Relaxed surfaces of Y5Si3N9 (Cmce)

Miller indices refer to the conventional cell with roughly a = 10.4 Å, b = 11.0 Å, c = 15.4 Å. A slab's termination, or an adsorbate's site, needn't be the most stable one. Unless it was free, the lattice is the bulk crystal's, which may come from another functional.

A (101) slab with CO added as an adsorbate (1 C, 72 N, 1 O, 24 Si and 40 Y atoms), relaxed in r2SCAN with the first 92 atoms held:
138
Lattice="10.9132 0 0 0 18.4452 0 0 0 24.6861" pbc="T T F"
N 9.164 5.046 6.698
N 1.75 14.268 6.698
Y 5.458 1.746 6.752
Y 5.455 10.969 6.752
Si 8.139 6.173 7.257
Si 2.774 15.395 7.257
Y 0.174 6.991 7.554
Y 10.74 16.214 7.554
N 7.091 0.828 7.815
Y 8.759 3.091 7.788
N 1.683 5.38 7.829
N 8.688 7.668 7.794
N 3.823 10.051 7.815
Y 2.154 12.314 7.788
N 9.23 14.603 7.829
N 2.225 16.891 7.794
N 3.95 0.693 7.873
N 6.614 5.827 7.86
N 6.963 9.916 7.873
N 4.299 15.049 7.86
N 4.978 3.41 7.994
N 5.936 12.632 7.994
N 10.743 3.174 8.361
Y 5.642 7.809 8.38
N 0.17 12.396 8.361
Y 5.271 17.032 8.38
Y 2.724 2.772 8.5
Y 8.189 11.994 8.5
Si 5.831 4.628 8.85
N 1.517 8.259 8.78
Si 8.179 9.004 8.781
Si 5.083 13.85 8.85
N 9.396 17.482 8.78
Si 2.734 18.226 8.781
Si 0.516 4.651 8.867
Si 10.397 13.873 8.867
Si 8.145 0.147 9.089
Si 2.768 9.369 9.089
N 1.458 0.708 9.434
N 9.455 9.93 9.434
N 10.516 5.969 9.633
Y 2.873 6.375 9.614
N 0.397 15.192 9.633
Y 8.04 15.598 9.614
Y 5.566 1.39 9.892
N 6.988 3.751 9.912
Y 5.347 10.613 9.892
N 3.925 12.973 9.912
N 8.662 1.54 9.993
N 5.059 5.749 9.961
N 2.251 10.762 9.993
N 5.854 14.971 9.961
N 1.531 4.055 10.117
N 7.041 8.418 10.086
N 3.872 8.484 10.13
N 9.382 13.278 10.117
N 3.872 17.641 10.086
N 7.041 17.707 10.13
Y 8.33 5.885 10.344
Y 2.583 15.108 10.344
Y 10.869 2.151 10.403
Y 0.044 11.373 10.403
N 3.84 2.545 10.668
Y 0 8.046 10.712
N 7.073 11.768 10.668
Y 0 17.269 10.712
Si 8.047 2.852 10.874
Si 2.866 12.075 10.874
Si 2.59 3.505 11.312
Si 8.323 12.728 11.312
N 9.297 3.812 11.518
Y 5.457 7.534 11.474
N 1.616 13.034 11.518
Y 5.457 16.756 11.474
Y 2.873 0.472 11.842
Y 5.413 4.206 11.783
Y 8.04 9.695 11.842
Y 5.5 13.429 11.783
N 6.988 2.302 12.07
N 1.584 7.096 12.056
N 9.329 7.162 12.1
N 3.925 11.525 12.07
N 9.329 16.318 12.056
N 1.584 16.384 12.1
N 10.516 0.608 12.225
N 3.206 4.818 12.193
N 0.397 9.831 12.225
N 7.707 14.04 12.193
N 1.531 2.607 12.274
Y 0.11 4.967 12.294
N 9.382 11.829 12.274
Y 10.803 14.19 12.294
Y 2.769 9.249 12.161
Y 8.101 0.054 12.356
N 7.017 5.78 12.471
N 3.86 14.926 12.501
N 5.07 0.423 12.57
N 5.804 9.639 12.646
Si 2.721 6.225 13.074
Si 8.212 15.452 13.088
Si 0.386 1.724 13.338
Si 5.959 1.757 13.345
Si 8.279 6.588 13.346
N 4.033 7.298 13.341
Si 10.543 10.968 13.328
N 6.93 16.546 13.348
Si 4.893 10.934 13.36
Si 2.694 15.842 13.359
Y 2.677 12.925 13.635
Y 8.276 3.539 13.691
N 5.275 3.235 13.834
Y 0.064 17.066 13.751
N 5.483 12.425 13.914
Y 0.434 8.112 13.967
N 10.49 2.937 14.231
N 0.471 12.222 14.165
N 1.202 0.504 14.282
N 7.149 1.003 14.334
N 9.321 5.546 14.309
N 9.769 9.784 14.335
N 1.522 14.897 14.298
Y 3.271 3.277 14.383
N 1.672 5.564 14.363
N 7.66 7.874 14.383
Y 7.54 12.449 14.407
N 9.257 14.778 14.375
N 3.305 17.115 14.355
C 2.55 9.419 14.528
N 3.714 10.156 14.485
Y 5.431 8.45 14.621
Y 5.645 17.848 14.646
Si 2.718 0.154 14.899
Si 8.263 9.365 14.891
N 3.752 1.285 15.44
Y 10.912 4.683 15.426
N 7.16 10.469 15.385
Y 10.905 13.872 15.429
O 1.993 9.008 15.592

A (101) slab with CO added as an adsorbate (1 C, 72 N, 1 O, 24 Si and 40 Y atoms), relaxed in r2SCAN with the first 92 atoms held:
138
Lattice="10.9132 0 0 0 18.4452 0 0 0 24.6861" pbc="T T F"
N 9.164 5.046 6.698
N 1.75 14.268 6.698
Y 5.458 1.746 6.752
Y 5.455 10.969 6.752
Si 8.139 6.173 7.257
Si 2.774 15.395 7.257
Y 0.174 6.991 7.554
Y 10.74 16.214 7.554
N 7.091 0.828 7.815
Y 8.759 3.091 7.788
N 1.683 5.38 7.829
N 8.688 7.668 7.794
N 3.823 10.051 7.815
Y 2.154 12.314 7.788
N 9.23 14.603 7.829
N 2.225 16.891 7.794
N 3.95 0.693 7.873
N 6.614 5.827 7.86
N 6.963 9.916 7.873
N 4.299 15.049 7.86
N 4.978 3.41 7.994
N 5.936 12.632 7.994
N 10.743 3.174 8.361
Y 5.642 7.809 8.38
N 0.17 12.396 8.361
Y 5.271 17.032 8.38
Y 2.724 2.772 8.5
Y 8.189 11.994 8.5
Si 5.831 4.628 8.85
N 1.517 8.259 8.78
Si 8.179 9.004 8.781
Si 5.083 13.85 8.85
N 9.396 17.482 8.78
Si 2.734 18.226 8.781
Si 0.516 4.651 8.867
Si 10.397 13.873 8.867
Si 8.145 0.147 9.089
Si 2.768 9.369 9.089
N 1.458 0.708 9.434
N 9.455 9.93 9.434
N 10.516 5.969 9.633
Y 2.873 6.375 9.614
N 0.397 15.192 9.633
Y 8.04 15.598 9.614
Y 5.566 1.39 9.892
N 6.988 3.751 9.912
Y 5.347 10.613 9.892
N 3.925 12.973 9.912
N 8.662 1.54 9.993
N 5.059 5.749 9.961
N 2.251 10.762 9.993
N 5.854 14.971 9.961
N 1.531 4.055 10.117
N 7.041 8.418 10.086
N 3.872 8.484 10.13
N 9.382 13.278 10.117
N 3.872 17.641 10.086
N 7.041 17.707 10.13
Y 8.33 5.885 10.344
Y 2.583 15.108 10.344
Y 10.869 2.151 10.403
Y 0.044 11.373 10.403
N 3.84 2.545 10.668
Y 0 8.046 10.712
N 7.073 11.768 10.668
Y 0 17.269 10.712
Si 8.047 2.852 10.874
Si 2.866 12.075 10.874
Si 2.59 3.505 11.312
Si 8.323 12.728 11.312
N 9.297 3.812 11.518
Y 5.457 7.534 11.474
N 1.616 13.034 11.518
Y 5.457 16.756 11.474
Y 2.873 0.472 11.842
Y 5.413 4.206 11.783
Y 8.04 9.695 11.842
Y 5.5 13.429 11.783
N 6.988 2.302 12.07
N 1.584 7.096 12.056
N 9.329 7.162 12.1
N 3.925 11.525 12.07
N 9.329 16.318 12.056
N 1.584 16.384 12.1
N 10.516 0.608 12.225
N 3.206 4.818 12.193
N 0.397 9.831 12.225
N 7.707 14.04 12.193
N 1.531 2.607 12.274
Y 0.11 4.967 12.294
N 9.382 11.829 12.274
Y 10.803 14.19 12.294
Y 2.804 9.288 12.348
Y 8.138 0.021 12.352
N 3.878 14.945 12.44
N 7.016 5.742 12.454
N 5.037 0.446 12.621
N 5.862 9.667 12.583
Si 2.769 6.274 13.003
Si 8.212 15.445 13.082
Si 0.421 1.73 13.329
Si 8.198 6.59 13.346
N 4.001 7.381 13.292
Si 10.527 10.947 13.333
Si 2.703 15.778 13.342
N 6.927 16.534 13.328
Si 6.025 1.708 13.361
Si 4.953 10.978 13.352
Y 8.189 3.569 13.666
Y 2.653 12.754 13.681
Y 0.123 17.081 13.743
Y 10.801 7.843 13.756
N 5.602 12.474 13.849
N 5.494 3.23 13.924
N 1.337 0.546 14.243
N 10.477 2.928 14.224
N 0.439 12.163 14.218
N 7.218 0.929 14.312
N 9.336 5.63 14.282
N 7.62 7.889 14.346
N 9.705 9.747 14.292
N 3.757 10.227 14.334
N 1.525 14.837 14.273
N 1.619 5.794 14.408
Y 7.609 12.485 14.385
N 9.254 14.769 14.374
N 3.317 17.02 14.374
Y 3.583 3.093 14.707
Y 5.266 8.619 14.657
Y 5.677 17.801 14.682
Si 2.8 0.066 14.924
Si 8.186 9.375 14.894
N 7.144 10.5 15.436
Y 10.906 13.872 15.43
Y 10.72 4.552 15.546
N 3.912 1.056 15.59
C 2.064 5.248 15.571
O 3.324 5.078 15.766

A (101) slab with CO added as an adsorbate (1 C, 72 N, 1 O, 24 Si and 40 Y atoms), relaxed in HSE06+D4 with the first 92 atoms held:
138
Lattice="10.9132 0 0 0 18.4452 0 0 0 24.6861" pbc="T T F"
N 9.164 5.046 6.698
N 1.75 14.268 6.698
Y 5.458 1.746 6.752
Y 5.455 10.969 6.752
Si 8.139 6.173 7.257
Si 2.774 15.395 7.257
Y 0.174 6.991 7.554
Y 10.74 16.214 7.554
N 7.091 0.828 7.815
Y 8.759 3.091 7.788
N 1.683 5.38 7.829
N 8.688 7.668 7.794
N 3.823 10.051 7.815
Y 2.154 12.314 7.788
N 9.23 14.603 7.829
N 2.225 16.891 7.794
N 3.95 0.693 7.873
N 6.614 5.827 7.86
N 6.963 9.916 7.873
N 4.299 15.049 7.86
N 4.978 3.41 7.994
N 5.936 12.632 7.994
N 10.743 3.174 8.361
Y 5.642 7.809 8.38
N 0.17 12.396 8.361
Y 5.271 17.032 8.38
Y 2.724 2.772 8.5
Y 8.189 11.994 8.5
Si 5.831 4.628 8.85
N 1.517 8.259 8.78
Si 8.179 9.004 8.781
Si 5.083 13.85 8.85
N 9.396 17.482 8.78
Si 2.734 18.226 8.781
Si 0.516 4.651 8.867
Si 10.397 13.873 8.867
Si 8.145 0.147 9.089
Si 2.768 9.369 9.089
N 1.458 0.708 9.434
N 9.455 9.93 9.434
N 10.516 5.969 9.633
Y 2.873 6.375 9.614
N 0.397 15.192 9.633
Y 8.04 15.598 9.614
Y 5.566 1.39 9.892
N 6.988 3.751 9.912
Y 5.347 10.613 9.892
N 3.925 12.973 9.912
N 8.662 1.54 9.993
N 5.059 5.749 9.961
N 2.251 10.762 9.993
N 5.854 14.971 9.961
N 1.531 4.055 10.117
N 7.041 8.418 10.086
N 3.872 8.484 10.13
N 9.382 13.278 10.117
N 3.872 17.641 10.086
N 7.041 17.707 10.13
Y 8.33 5.885 10.344
Y 2.583 15.108 10.344
Y 10.869 2.151 10.403
Y 0.044 11.373 10.403
N 3.84 2.545 10.668
Y 0 8.046 10.712
N 7.073 11.768 10.668
Y 0 17.269 10.712
Si 8.047 2.852 10.874
Si 2.866 12.075 10.874
Si 2.59 3.505 11.312
Si 8.323 12.728 11.312
N 9.297 3.812 11.518
Y 5.457 7.534 11.474
N 1.616 13.034 11.518
Y 5.457 16.756 11.474
Y 2.873 0.472 11.842
Y 5.413 4.206 11.783
Y 8.04 9.695 11.842
Y 5.5 13.429 11.783
N 6.988 2.302 12.07
N 1.584 7.096 12.056
N 9.329 7.162 12.1
N 3.925 11.525 12.07
N 9.329 16.318 12.056
N 1.584 16.384 12.1
N 10.516 0.608 12.225
N 3.206 4.818 12.193
N 0.397 9.831 12.225
N 7.707 14.04 12.193
N 1.531 2.607 12.274
Y 0.11 4.967 12.294
N 9.382 11.829 12.274
Y 10.803 14.19 12.294
Y 8.132 0.021 12.338
Y 2.815 9.29 12.332
N 7.018 5.741 12.431
N 3.876 14.945 12.417
N 5.856 9.661 12.547
N 5.037 0.442 12.59
Si 2.767 6.276 12.991
Si 8.214 15.447 13.069
Si 0.418 1.731 13.317
Si 6.017 1.704 13.343
Si 8.197 6.586 13.325
N 4.001 7.381 13.268
Si 10.529 10.946 13.323
Si 4.965 10.977 13.333
Si 2.704 15.772 13.323
N 6.927 16.534 13.303
Y 8.188 3.573 13.634
Y 10.807 7.849 13.729
Y 2.645 12.75 13.651
Y 0.126 17.088 13.716
N 5.614 12.474 13.818
N 5.492 3.231 13.894
N 1.329 0.537 14.225
N 10.475 2.934 14.202
N 0.44 12.168 14.197
N 7.204 0.913 14.287
N 9.322 5.619 14.262
N 7.616 7.896 14.307
N 9.72 9.735 14.282
N 3.772 10.218 14.309
Y 7.616 12.499 14.338
N 1.531 14.826 14.251
N 3.317 17.023 14.342
N 1.602 5.802 14.38
N 9.264 14.763 14.351
Y 3.581 3.102 14.643
Y 5.271 8.622 14.608
Y 5.673 17.8 14.636
Si 8.188 9.379 14.844
Si 2.804 0.072 14.874
N 7.152 10.515 15.356
Y -0.001 13.872 15.395
N 3.912 1.073 15.514
Y 10.705 4.554 15.51
C 2.036 5.251 15.533
O 3.286 5.054 15.724

A (101) slab (72 N, 24 Si and 40 Y atoms), relaxed in RPBE with the first 60 atoms held:
136
Lattice="11.0403 0 0 0 18.69 0 0 0 24.8273" pbc="T T F"
N 1.484 0.722 10.734
N 9.556 10.067 10.734
N 10.644 6.043 10.931
Y 2.939 6.471 10.862
N 0.397 15.388 10.931
Y 8.102 15.816 10.862
Y 5.64 1.408 11.197
N 7.079 3.805 11.224
Y 5.4 10.753 11.197
N 3.961 13.15 11.224
N 8.769 1.549 11.293
N 5.124 5.82 11.262
N 2.271 10.894 11.293
N 5.917 15.165 11.262
N 1.559 4.089 11.416
N 7.112 8.549 11.39
N 3.928 8.582 11.412
N 9.481 13.434 11.416
N 3.928 17.894 11.39
N 7.112 17.927 11.412
Y 11.009 2.155 11.702
Y 8.459 5.915 11.685
Y 0.032 11.5 11.702
Y 2.581 15.26 11.685
N 3.897 2.573 11.984
N 7.144 11.918 11.984
Y 0 8.116 12.067
Y 0 17.461 12.067
Si 8.146 2.872 12.186
Si 2.894 12.217 12.186
Si 2.626 3.545 12.641
Si 8.414 12.89 12.641
N 9.417 3.844 12.843
Y 5.52 7.647 12.761
N 1.624 13.189 12.843
Y 5.52 16.992 12.761
Y 2.939 0.502 13.142
Y 5.489 4.262 13.125
Y 8.102 9.847 13.142
Y 5.552 13.607 13.125
N 7.079 2.328 13.411
N 1.592 7.181 13.416
N 9.449 7.213 13.438
N 3.961 11.673 13.411
N 9.449 16.526 13.416
N 1.592 16.558 13.438
N 3.249 4.868 13.535
N 7.792 14.213 13.535
N 10.644 0.598 13.566
N 1.559 2.613 13.603
Y 0.12 5.01 13.63
N 0.397 9.943 13.566
N 9.481 11.958 13.603
Y 10.92 14.355 13.63
N 5.124 0.375 13.896
N 5.917 9.72 13.896
Y 2.581 9.292 13.965
Y 8.459 18.637 13.965
N 7.004 5.695 14.093
N 4.036 15.04 14.093
Y 5.531 1.77 8.032
N 9.245 5.096 7.956
Y 5.509 11.115 8.032
N 1.795 14.441 7.956
Si 8.222 6.244 8.535
Si 2.818 15.589 8.535
Y 0.18 7.09 8.863
Y 10.86 16.435 8.863
Y 8.9 3.14 9.046
Y 2.14 12.485 9.046
N 3.993 0.707 9.139
N 7.174 0.833 9.08
N 1.704 5.475 9.103
N 6.655 5.911 9.104
N 8.776 7.771 9.056
N 7.047 10.052 9.139
N 3.866 10.178 9.08
N 9.336 14.82 9.103
N 4.385 15.256 9.104
N 2.264 17.116 9.056
N 5.042 3.447 9.28
N 5.999 12.792 9.28
N 10.889 3.211 9.639
Y 5.746 7.925 9.642
N 0.152 12.556 9.639
Y 5.294 17.27 9.642
Y 2.785 2.789 9.81
Y 8.255 12.134 9.81
Si 5.907 4.69 10.138
N 1.534 8.367 10.069
Si 8.276 9.124 10.065
Si 5.134 14.035 10.138
N 9.506 17.712 10.069
Si 2.765 18.469 10.065
Si 0.54 4.709 10.152
Si 10.5 14.054 10.152
Si 8.236 0.144 10.374
Si 2.804 9.489 10.374
Si 2.716 6.273 14.453
Si 8.324 15.618 14.453
Si 0.387 1.728 14.69
Si 6.06 1.709 14.675
Si 4.98 11.054 14.675
Si 10.654 11.073 14.69
Si 8.285 6.639 14.762
N 3.986 7.395 14.758
Si 2.756 15.984 14.762
N 7.054 16.74 14.758
Y 8.306 3.629 15.017
Y 2.735 12.974 15.017
N 5.369 3.206 15.189
Y 10.815 7.837 15.186
N 5.672 12.551 15.189
Y 0.226 17.182 15.186
N 10.562 2.97 15.547
N 0.479 12.315 15.547
N 1.135 0.506 15.724
N 7.224 0.943 15.725
N 1.654 5.585 15.748
N 9.513 5.711 15.689
N 9.905 9.851 15.724
N 3.816 10.288 15.725
N 9.386 14.93 15.748
N 1.527 15.056 15.689
Y 3.38 3.278 15.782
N 7.784 7.992 15.771
Y 7.66 12.623 15.782
N 3.256 17.337 15.771
Y 5.34 8.673 15.965
Y 5.701 18.018 15.965
Si 2.702 0.174 16.292
Si 8.338 9.519 16.292
Y 0.011 4.647 16.796
Y 11.029 13.992 16.796
N 3.725 1.322 16.871
N 7.315 10.667 16.871

A (101) slab with H added as an adsorbate (1 H, 72 N, 24 Si and 40 Y atoms, net moment 0.9 μB), relaxed in RPBE with the first 92 atoms held:
137
Lattice="11.0403 0 0 0 18.69 0 0 0 24.8273" pbc="T T F"
N 9.245 5.096 6.706
N 1.795 14.441 6.706
Y 5.531 1.77 6.782
Y 5.509 11.115 6.782
Si 8.222 6.244 7.285
Si 2.818 15.589 7.285
Y 0.18 7.09 7.613
Y 10.86 16.435 7.613
N 7.174 0.833 7.83
Y 8.9 3.14 7.796
N 8.776 7.771 7.806
N 3.866 10.178 7.83
Y 2.14 12.485 7.796
N 2.264 17.116 7.806
N 3.993 0.707 7.889
N 1.704 5.475 7.853
N 6.655 5.911 7.854
N 7.047 10.052 7.889
N 9.336 14.82 7.853
N 4.385 15.256 7.854
N 5.042 3.447 8.03
N 5.999 12.792 8.03
N 10.889 3.211 8.389
Y 5.746 7.925 8.392
N 0.152 12.556 8.389
Y 5.294 17.27 8.392
Y 2.785 2.789 8.56
Y 8.255 12.134 8.56
N 1.534 8.367 8.819
Si 8.276 9.124 8.815
N 9.506 17.712 8.819
Si 2.765 18.469 8.815
Si 0.54 4.709 8.902
Si 5.907 4.69 8.888
Si 5.134 14.035 8.888
Si 10.5 14.054 8.902
Si 8.236 0.144 9.124
Si 2.804 9.489 9.124
N 1.484 0.722 9.484
N 9.556 10.067 9.484
Y 2.939 6.471 9.612
Y 8.102 15.816 9.612
N 10.644 6.043 9.681
N 0.397 15.388 9.681
Y 5.64 1.408 9.947
Y 5.4 10.753 9.947
N 8.769 1.549 10.043
N 7.079 3.805 9.974
N 5.124 5.82 10.012
N 2.271 10.894 10.043
N 3.961 13.15 9.974
N 5.917 15.165 10.012
N 7.112 8.549 10.14
N 3.928 17.894 10.14
N 1.559 4.089 10.166
N 3.928 8.582 10.162
N 9.481 13.434 10.166
N 7.112 17.927 10.162
Y 8.459 5.915 10.435
Y 2.581 15.26 10.435
Y 11.009 2.155 10.452
Y 0.032 11.5 10.452
N 3.897 2.573 10.734
N 7.144 11.918 10.734
Y 0 8.116 10.817
Y 0 17.461 10.817
Si 8.146 2.872 10.936
Si 2.894 12.217 10.936
Si 2.626 3.545 11.391
Si 8.414 12.89 11.391
Y 5.52 7.647 11.511
Y 5.52 16.992 11.511
N 9.417 3.844 11.593
N 1.624 13.189 11.593
Y 2.939 0.502 11.892
Y 5.489 4.262 11.875
Y 8.102 9.847 11.892
Y 5.552 13.607 11.875
N 7.079 2.328 12.161
N 1.592 7.181 12.166
N 9.449 7.213 12.188
N 3.961 11.673 12.161
N 9.449 16.526 12.166
N 1.592 16.558 12.188
N 10.644 0.598 12.316
N 3.249 4.868 12.285
N 0.397 9.943 12.316
N 7.792 14.213 12.285
N 1.559 2.613 12.353
Y 0.12 5.01 12.38
N 9.481 11.958 12.353
Y 10.92 14.355 12.38
Y 8.221 18.66 12.398
Y 2.836 9.361 12.452
N 3.975 15.226 12.541
N 7.141 5.764 12.582
N 5.196 0.413 12.681
N 5.904 9.769 12.652
Si 2.732 6.301 13.185
Si 8.308 15.638 13.189
Si 0.362 1.739 13.447
N 4.032 7.417 13.421
Si 10.634 11.062 13.436
Si 2.719 15.977 13.449
N 7.021 16.783 13.429
Si 6.011 1.801 13.453
Si 8.317 6.677 13.464
Si 4.995 11.106 13.451
Y 8.389 3.738 13.707
Y 2.603 12.855 13.792
Y 10.95 7.911 13.878
Y 0.094 17.234 13.884
N 5.389 3.302 13.977
N 5.671 12.615 13.95
N 10.558 3 14.292
N 0.418 12.306 14.328
N 9.508 5.716 14.402
N 9.837 9.831 14.421
N 3.791 10.331 14.44
N 1.574 14.985 14.394
N 1.094 0.513 14.501
N 7.157 0.976 14.528
Y 3.342 3.332 14.52
N 1.692 5.605 14.484
N 7.693 7.962 14.479
N 9.389 15.007 14.485
N 3.246 17.318 14.487
Y 7.662 12.599 14.559
Y 5.315 8.712 14.733
Y 5.535 17.954 14.662
Si 2.67 0.16 14.995
Si 8.284 9.473 15.001
N 3.801 1.276 15.434
H 7.403 1.388 15.431
N 7.226 10.61 15.55
Y 0.039 4.704 15.569
Y 11.013 14.047 15.563

A (101) slab with H added as an adsorbate (1 H, 72 N, 24 Si and 40 Y atoms, net moment 0.9 μB), relaxed in RPBE with the first 92 atoms held:
137
Lattice="11.0403 0 0 0 18.69 0 0 0 24.8273" pbc="T T F"
N 9.245 5.096 6.706
N 1.795 14.441 6.706
Y 5.531 1.77 6.782
Y 5.509 11.115 6.782
Si 8.222 6.244 7.285
Si 2.818 15.589 7.285
Y 0.18 7.09 7.613
Y 10.86 16.435 7.613
N 7.174 0.833 7.83
Y 8.9 3.14 7.796
N 8.776 7.771 7.806
N 3.866 10.178 7.83
Y 2.14 12.485 7.796
N 2.264 17.116 7.806
N 3.993 0.707 7.889
N 1.704 5.475 7.853
N 6.655 5.911 7.854
N 7.047 10.052 7.889
N 9.336 14.82 7.853
N 4.385 15.256 7.854
N 5.042 3.447 8.03
N 5.999 12.792 8.03
N 10.889 3.211 8.389
Y 5.746 7.925 8.392
N 0.152 12.556 8.389
Y 5.294 17.27 8.392
Y 2.785 2.789 8.56
Y 8.255 12.134 8.56
N 1.534 8.367 8.819
Si 8.276 9.124 8.815
N 9.506 17.712 8.819
Si 2.765 18.469 8.815
Si 0.54 4.709 8.902
Si 5.907 4.69 8.888
Si 5.134 14.035 8.888
Si 10.5 14.054 8.902
Si 8.236 0.144 9.124
Si 2.804 9.489 9.124
N 1.484 0.722 9.484
N 9.556 10.067 9.484
Y 2.939 6.471 9.612
Y 8.102 15.816 9.612
N 10.644 6.043 9.681
N 0.397 15.388 9.681
Y 5.64 1.408 9.947
Y 5.4 10.753 9.947
N 8.769 1.549 10.043
N 7.079 3.805 9.974
N 5.124 5.82 10.012
N 2.271 10.894 10.043
N 3.961 13.15 9.974
N 5.917 15.165 10.012
N 7.112 8.549 10.14
N 3.928 17.894 10.14
N 1.559 4.089 10.166
N 3.928 8.582 10.162
N 9.481 13.434 10.166
N 7.112 17.927 10.162
Y 8.459 5.915 10.435
Y 2.581 15.26 10.435
Y 11.009 2.155 10.452
Y 0.032 11.5 10.452
N 3.897 2.573 10.734
N 7.144 11.918 10.734
Y 0 8.116 10.817
Y 0 17.461 10.817
Si 8.146 2.872 10.936
Si 2.894 12.217 10.936
Si 2.626 3.545 11.391
Si 8.414 12.89 11.391
Y 5.52 7.647 11.511
Y 5.52 16.992 11.511
N 9.417 3.844 11.593
N 1.624 13.189 11.593
Y 2.939 0.502 11.892
Y 5.489 4.262 11.875
Y 8.102 9.847 11.892
Y 5.552 13.607 11.875
N 7.079 2.328 12.161
N 1.592 7.181 12.166
N 9.449 7.213 12.188
N 3.961 11.673 12.161
N 9.449 16.526 12.166
N 1.592 16.558 12.188
N 10.644 0.598 12.316
N 3.249 4.868 12.285
N 0.397 9.943 12.316
N 7.792 14.213 12.285
N 1.559 2.613 12.353
Y 0.12 5.01 12.38
N 9.481 11.958 12.353
Y 10.92 14.355 12.38
Y 8.233 0.019 12.425
Y 2.839 9.365 12.462
N 7.111 5.779 12.564
N 3.976 15.229 12.552
N 5.086 0.376 12.721
N 5.915 9.767 12.658
Si 2.736 6.314 13.181
Si 8.338 15.619 13.177
Si 0.401 1.71 13.426
Si 6.012 1.734 13.447
N 4.033 7.422 13.421
Si 10.638 11.082 13.431
N 7.051 16.752 13.391
Si 8.316 6.623 13.459
Si 4.994 11.103 13.452
Si 2.752 16.005 13.485
Y 8.453 3.551 13.766
Y 2.617 12.892 13.788
N 5.194 3.165 13.932
Y 10.908 7.955 13.864
Y 0.082 17.218 13.868
N 5.67 12.608 13.957
N 1.277 0.481 14.331
N 10.641 2.946 14.347
N 0.434 12.326 14.313
Y 3.149 3.423 14.382
N 9.504 5.634 14.378
N 9.817 9.869 14.421
N 3.799 10.317 14.44
N 1.589 15.024 14.417
N 7.202 0.96 14.458
N 1.73 5.564 14.493
N 7.744 7.916 14.504
N 9.422 15.024 14.472
Y 7.648 12.551 14.594
N 3.383 17.292 14.614
Y 5.332 8.716 14.741
Y 5.819 17.917 14.678
Si 8.28 9.447 15.008
Si 2.727 0.087 15.067
N 7.181 10.549 15.549
Y 0.027 4.714 15.575
Y 11.017 14.057 15.573
N 3.396 1.408 15.853
H 4.325 1.394 16.28

A (101) slab (72 N, 24 Si and 40 Y atoms), relaxed in RPBE with the first 92 atoms held:
136
Lattice="11.0403 0 0 0 18.69 0 0 0 24.8273" pbc="T T F"
N 9.245 5.096 6.706
N 1.795 14.441 6.706
Y 5.531 1.77 6.782
Y 5.509 11.115 6.782
Si 8.222 6.244 7.285
Si 2.818 15.589 7.285
Y 0.18 7.09 7.613
Y 10.86 16.435 7.613
N 7.174 0.833 7.83
Y 8.9 3.14 7.796
N 8.776 7.771 7.806
N 3.866 10.178 7.83
Y 2.14 12.485 7.796
N 2.264 17.116 7.806
N 3.993 0.707 7.889
N 1.704 5.475 7.853
N 6.655 5.911 7.854
N 7.047 10.052 7.889
N 9.336 14.82 7.853
N 4.385 15.256 7.854
N 5.042 3.447 8.03
N 5.999 12.792 8.03
N 10.889 3.211 8.389
Y 5.746 7.925 8.392
N 0.152 12.556 8.389
Y 5.294 17.27 8.392
Y 2.785 2.789 8.56
Y 8.255 12.134 8.56
N 1.534 8.367 8.819
Si 8.276 9.124 8.815
N 9.506 17.712 8.819
Si 2.765 18.469 8.815
Si 0.54 4.709 8.902
Si 5.907 4.69 8.888
Si 5.134 14.035 8.888
Si 10.5 14.054 8.902
Si 8.236 0.144 9.124
Si 2.804 9.489 9.124
N 1.484 0.722 9.484
N 9.556 10.067 9.484
Y 2.939 6.471 9.612
Y 8.102 15.816 9.612
N 10.644 6.043 9.681
N 0.397 15.388 9.681
Y 5.64 1.408 9.947
Y 5.4 10.753 9.947
N 8.769 1.549 10.043
N 7.079 3.805 9.974
N 5.124 5.82 10.012
N 2.271 10.894 10.043
N 3.961 13.15 9.974
N 5.917 15.165 10.012
N 7.112 8.549 10.14
N 3.928 17.894 10.14
N 1.559 4.089 10.166
N 3.928 8.582 10.162
N 9.481 13.434 10.166
N 7.112 17.927 10.162
Y 8.459 5.915 10.435
Y 2.581 15.26 10.435
Y 11.009 2.155 10.452
Y 0.032 11.5 10.452
N 3.897 2.573 10.734
N 7.144 11.918 10.734
Y 0 8.116 10.817
Y 0 17.461 10.817
Si 8.146 2.872 10.936
Si 2.894 12.217 10.936
Si 2.626 3.545 11.391
Si 8.414 12.89 11.391
Y 5.52 7.647 11.511
Y 5.52 16.992 11.511
N 9.417 3.844 11.593
N 1.624 13.189 11.593
Y 2.939 0.502 11.892
Y 5.489 4.262 11.875
Y 8.102 9.847 11.892
Y 5.552 13.607 11.875
N 7.079 2.328 12.161
N 1.592 7.181 12.166
N 9.449 7.213 12.188
N 3.961 11.673 12.161
N 9.449 16.526 12.166
N 1.592 16.558 12.188
N 10.644 0.598 12.316
N 3.249 4.868 12.285
N 0.397 9.943 12.316
N 7.792 14.213 12.285
N 1.559 2.613 12.353
Y 0.12 5.01 12.38
N 9.481 11.958 12.353
Y 10.92 14.355 12.38
Y 8.208 0.021 12.468
Y 2.834 9.365 12.467
N 7.113 5.805 12.571
N 3.929 15.151 12.569
N 5.124 0.429 12.659
N 5.915 9.774 12.66
Si 2.733 6.297 13.185
Si 8.308 15.643 13.185
Si 0.389 1.725 13.438
N 4.028 7.418 13.431
Si 10.651 11.069 13.438
N 7.013 16.764 13.43
Si 6.046 1.765 13.457
Si 8.313 6.662 13.465
Si 4.994 11.109 13.457
Si 2.728 16.006 13.464
Y 8.379 3.601 13.76
Y 2.657 12.94 13.761
Y 10.942 7.912 13.872
Y 0.099 17.258 13.872
N 5.383 3.278 13.956
N 5.658 12.622 13.956
N 10.596 2.986 14.309
N 0.443 12.329 14.311
N 9.486 5.687 14.419
N 1.555 15.031 14.42
N 1.15 0.5 14.459
N 7.228 0.972 14.45
Y 3.368 3.289 14.513
N 1.681 5.619 14.502
N 7.737 7.978 14.491
N 9.891 9.844 14.459
N 3.812 10.316 14.451
Y 7.672 12.634 14.513
N 9.358 14.965 14.503
N 3.303 17.323 14.49
Y 5.341 8.704 14.713
Y 5.7 18.05 14.713
Si 2.717 0.149 15.012
Si 8.324 9.495 15.012
Y 0.014 4.697 15.541
Y 11.025 14.043 15.541
N 3.755 1.306 15.558
N 7.285 10.652 15.557
